Relaxed surfaces of Sc3ZrN4 (Cmmm)

Miller indices refer to the conventional cell with roughly a = 6.4 Å, b = 9.0 Å, c = 3.2 Å. A slab's termination, or an adsorbate's site, needn't be the most stable one. Unless it was free, the lattice is the bulk crystal's, which may come from another functional.

A (201) slab (20 N, 15 Sc and 5 Zr atoms), relaxed in PBEsol:
40
Lattice="6.3417 0 0 0.0111 6.3417 0 0 0 23.9827" pbc="T T F"
N 3.186 3.18 7.531
N 6.336 3.181 7.529
N 3.192 6.33 7.529
N 6.34 6.329 7.517
Sc 1.579 1.577 7.583
Sc 4.765 1.579 7.584
Sc 1.588 4.762 7.584
Zr 4.774 4.765 7.598
N 1.586 1.583 9.716
N 4.754 1.588 9.729
N 1.597 4.751 9.729
N 4.764 4.756 9.697
Sc 0.008 0.008 9.778
Sc 3.165 0.003 9.772
Sc 0.009 3.165 9.772
Zr 3.165 3.159 9.778
N 3.17 -0.001 11.991
Zr 1.587 1.585 11.991
Sc 4.758 1.585 11.991
N 0.005 3.17 11.991
N 3.182 3.176 11.997
Sc 1.593 4.755 11.991
Sc 4.764 4.755 11.991
N 6.346 6.335 11.986
Zr 0.01 0.01 14.205
Sc 3.166 0.005 14.211
Sc 0.01 3.166 14.211
Sc 3.167 3.162 14.205
N 1.589 1.586 14.267
N 4.763 1.581 14.254
N 1.589 4.76 14.254
N 4.763 4.755 14.285
Sc 1.595 1.593 16.4
Sc 4.752 1.59 16.399
Sc 1.598 4.749 16.399
Zr 4.754 4.746 16.385
N 3.187 3.182 16.466
N 6.335 3.181 16.454
N 3.192 6.33 16.454
N 6.342 6.331 16.452

A (201) slab with Sc3Zr beyond the crystal's formula (36 N, 30 Sc and 10 Zr atoms), relaxed in PBEsol:
76
Lattice="6.3417 0 0 -0.0222 12.6833 0 0 0 23.9827" pbc="T T F"
N 3.176 0.005 7.537
N 6.333 0.006 7.527
N 3.172 3.175 7.504
N 6.329 3.171 7.508
Sc 1.568 4.579 7.543
N 3.16 9.496 7.5
N 6.309 9.499 7.511
Sc 1.577 1.527 7.604
Zr 4.758 1.526 7.618
Sc 4.759 4.608 7.555
Sc 1.56 8.08 7.576
Zr 4.747 8.105 7.579
Sc 1.56 11.155 7.611
Sc 4.737 11.158 7.617
N 1.584 1.585 9.734
N 4.754 1.578 9.706
N 1.573 4.761 9.675
N 4.743 4.753 9.686
N 1.57 7.933 9.704
N 4.744 7.927 9.676
N 1.561 11.108 9.734
Sc -0.001 3.172 9.789
Zr 3.152 3.179 9.791
Sc -0.007 6.34 9.818
Sc 3.156 6.341 9.813
Sc -0.015 9.527 9.807
Zr 3.145 9.528 9.806
N 4.733 11.105 9.75
Sc -0.015 12.672 9.805
Sc 3.14 12.676 9.801
N 3.172 0.005 12.003
N 6.333 0.012 11.993
Sc 1.582 1.586 11.991
Sc 4.753 1.586 11.991
N 3.172 3.161 11.989
N 6.333 3.168 11.98
Zr 1.576 4.757 11.981
Sc 4.748 4.756 11.983
N 3.162 6.344 11.966
N 6.323 6.347 11.958
Sc 1.571 7.928 11.991
Sc 4.742 7.928 11.991
N 3.161 9.509 12.025
N 6.322 9.512 12.017
Zr 1.566 11.099 12.002
Sc 4.735 11.1 12
Sc 3.165 0 14.194
N 1.579 1.587 14.248
Sc 0.002 3.18 14.182
Sc 3.156 3.184 14.178
N 1.581 4.748 14.248
N 4.75 4.751 14.233
Zr -0.003 6.327 14.177
Sc 3.157 6.328 14.176
Sc -0.014 9.514 14.169
Sc 3.149 9.516 14.165
Zr -0.011 12.676 14.192
N 4.752 1.594 14.277
N 1.571 7.923 14.279
N 4.739 7.928 14.307
N 1.568 11.095 14.308
N 4.74 11.103 14.297
Sc 1.586 1.646 16.379
Zr 4.748 1.646 16.365
N 6.33 3.167 16.446
Sc 1.582 4.701 16.371
Sc 4.746 4.698 16.365
Sc 1.582 7.776 16.407
Zr 4.736 7.751 16.404
Sc 4.725 11.248 16.427
Sc 1.573 11.276 16.439
N 3.177 0.001 16.474
N 3.172 3.166 16.455
N 3.174 6.357 16.472
N 6.323 6.359 16.482
N 6.311 12.681 16.478

A (201) slab with N2Sc3Zr beyond the crystal's formula (38 N, 30 Sc and 10 Zr atoms), relaxed in PBEsol:
78
Lattice="8.9606 0 0 0 8.9763 0 0 0 23.9827" pbc="T T F"
N 8.95 0.004 7.5
N 2.233 2.245 7.53
N 6.73 2.245 7.531
N 4.493 4.524 7.497
N 8.949 4.491 7.513
N 2.257 6.734 7.543
N 4.493 8.944 7.512
Sc 2.231 0.04 7.601
Sc 6.729 0.112 7.571
Zr 0.032 2.235 7.613
Sc 4.451 2.254 7.594
Sc 2.244 4.45 7.601
Sc 6.709 4.377 7.57
Sc 0.112 6.748 7.57
Zr 4.36 6.718 7.586
N 2.244 0.002 9.736
N 6.714 0 9.715
N 0.001 2.243 9.705
N 4.482 2.25 9.719
N 2.235 4.49 9.736
N 6.724 4.493 9.715
N 4.475 6.734 9.684
N 8.956 6.736 9.704
Zr 4.483 0.017 9.773
Sc 2.249 2.246 9.788
Sc 6.714 2.246 9.791
Sc 4.481 4.478 9.774
Zr 8.958 4.507 9.773
Sc 2.23 6.735 9.801
Sc 6.725 6.735 9.824
Sc 8.959 8.964 9.774
N 0 0.006 11.986
Sc 2.24 0.008 11.989
Sc 6.72 0.008 11.993
Sc 0 2.245 11.991
N 2.238 2.245 11.991
Zr 4.48 2.245 11.991
N 6.722 2.245 11.992
N 0 4.484 11.996
Sc 2.241 4.482 11.989
N 4.481 4.502 11.987
Sc 6.72 4.482 11.993
Zr 0 6.733 11.991
N 2.245 6.733 12.013
Sc 4.48 6.733 11.991
N 6.716 6.733 11.97
N 4.48 8.965 11.996
Sc 4.479 0.012 14.208
N 6.726 0 14.247
Sc 2.246 2.244 14.191
Sc 6.712 2.244 14.195
Sc 0.001 4.502 14.208
Zr 4.478 4.474 14.21
N 6.717 4.488 14.246
Sc 2.236 6.732 14.158
Sc 6.731 6.732 14.182
Zr 0.002 8.96 14.209
N 4.479 2.241 14.264
N 8.959 2.247 14.278
N 2.247 4.491 14.267
N 0.004 6.731 14.278
N 4.486 6.733 14.298
N 2.236 8.974 14.268
Sc 6.717 0.041 16.382
Sc 2.252 0.114 16.412
Sc 4.51 2.236 16.389
Zr 8.928 2.256 16.369
Sc 2.231 4.378 16.412
Sc 6.73 4.45 16.381
Zr 4.6 6.748 16.397
N 6.704 6.733 16.44
Sc 8.848 6.719 16.412
N 2.23 2.245 16.452
N 6.728 2.245 16.452
N 0.011 4.487 16.482
N 4.467 4.523 16.471
N 4.468 8.943 16.486
N 0.012 8.975 16.469

A (201) slab with Sc3Zr beyond the crystal's formula (16 N, 15 Sc and 5 Zr atoms), relaxed in PBEsol:
36
Lattice="6.3417 0 0 0.0111 6.3417 0 0 0 23.9763" pbc="T T F"
N 3.176 3.166 7.498
N 6.34 3.167 7.516
Sc 1.581 1.699 7.57
Sc 4.765 1.665 7.589
Zr 4.768 4.649 7.599
Sc 1.583 4.67 7.593
N 1.582 1.57 9.702
N 4.756 1.578 9.717
N 1.592 4.758 9.716
N 4.768 4.763 9.688
Sc 0.002 0.003 9.831
Sc 3.166 0.001 9.822
Sc 0.008 3.16 9.796
Zr 3.168 3.158 9.788
Zr 1.587 1.585 11.988
Sc 4.758 1.585 11.988
N 3.181 3.176 12.009
N 6.344 3.173 12.001
Sc 1.593 4.755 11.988
Sc 4.764 4.755 11.988
N 3.184 6.338 11.975
N 6.346 6.335 11.967
Sc 3.173 3.166 14.145
Zr 0.007 0.011 14.189
Sc 3.167 0.009 14.18
Sc 0.009 3.168 14.154
N 1.593 1.599 14.275
N 4.761 1.592 14.259
N 4.759 4.748 14.288
N 1.594 4.753 14.26
Sc 1.594 1.47 16.406
Sc 4.752 1.504 16.388
Sc 1.603 4.841 16.383
Zr 4.76 4.862 16.378
N 3.177 0.002 16.46
N 6.34 0.004 16.479
